Relaxed point defects in ZnHfSc4As6O24 (Imm2)

Each is one defect in a periodic cell, named by the atoms that it adds and removes. Nearby atoms may have rearranged, and its site needn't be the most stable one. Unless it was free, the lattice is the bulk crystal's, which may come from another functional.

One O vacancy (As12Hf2O47Sc8Zn2), relaxed in r2SCAN:
71
Lattice="-6.7028 -6.703 0 6.7028 -6.703 0 -3.3514 16.7575 9.2036" pbc="T T T"
As -6.398 -6.692 0.044
As 0.115 -6.71 0.002
Sc -3.364 -3.347 0.04
Sc 3.345 -3.353 0.055
O 1.213 -10.092 0.345
O -1.233 -10.046 0.352
O -1.24 -3.357 0.361
O 1.211 -3.311 0.364
O -1.147 -6.715 1.113
O 1.365 -6.71 1.113
O -1.053 0.007 1.136
Zn 3.534 -6.703 1.41
As -0.007 -10.073 1.525
Zn -3.096 -6.709 1.527
As -0.015 -3.333 1.536
O -3.373 -4.619 1.921
O 3.365 -4.605 1.905
O -3.353 -2.103 1.905
O 3.343 -2.09 1.924
O -0.017 -4.592 2.638
O -6.709 -2.117 2.635
O 0.035 -2.073 2.638
O 0.048 2.074 2.628
Sc -0.001 -6.708 3.023
As -3.36 -3.351 3.037
As 3.357 -3.358 3.043
Sc -0.137 0.005 3.117
O 1.977 0.006 3.445
O -2.153 -0.01 3.496
O 4.584 0.004 3.481
O -4.743 -0.014 3.621
O -2.108 -3.339 4.18
O -4.603 3.329 4.172
O -2.097 3.337 4.184
O 2.1 3.369 4.192
As 3.268 0.007 4.51
As -3.413 -0.01 4.586
Sc -6.703 3.342 4.615
Sc -0.007 3.36 4.623
O -0.064 -1.253 5.035
O -6.773 1.261 5.016
O -0.068 1.266 5.025
O -0.072 5.428 5.016
O -3.413 5.48 5.696
O -3.403 7.926 5.713
O -3.346 -1.227 5.777
O -3.352 1.229 5.753
As -0.038 0.01 6.134
Sc 3.355 3.348 6.105
Sc -3.375 3.353 6.143
As -0.036 6.696 6.103
O -5.469 3.348 6.472
O 1.255 3.349 6.549
O -1.263 10.05 6.545
O -1.262 3.354 6.564
O -5.46 6.741 7.229
O -1.293 6.692 7.233
O 1.242 6.679 7.211
O -7.985 6.723 7.271
Hf -3.374 6.649 7.623
Hf 3.328 6.76 7.657
As -6.702 10.059 7.691
As 0.022 10.053 7.652
O -3.428 2.1 8.037
O -3.426 4.614 8.013
O -3.313 8.787 8.059
O -3.317 11.319 8.08
O 0.05 8.758 8.708
O 0.051 11.352 8.703
O -6.707 8.785 8.781
O -6.701 11.344 8.765
